Relaxed crystal structures

Zn2InSe4 (I-4), relaxed in r2SCAN+rVV10:
{"group": "I-4", "cell": {"a": 5.565, "c": 11.184}, "sites": [["Zn", "2a", 0, 0, 0], ["In", "2b", 0, 0, 0.5], ["Zn", "2c", 0, 0.5, 0.25], ["Se", "8g", 0.2211, 0.2548, 0.8619]]}

In3Se4 (I-42m), relaxed in r2SCAN+rVV10:
{"group": "I-42m", "cell": {"a": 6.26, "c": 10.902}, "sites": [["In", "2a", 0, 0, 0], ["In", "4d", 0, 0.5, 0.25], ["Se", "8i", 0.2603, 0.2603, 0.1118]]}
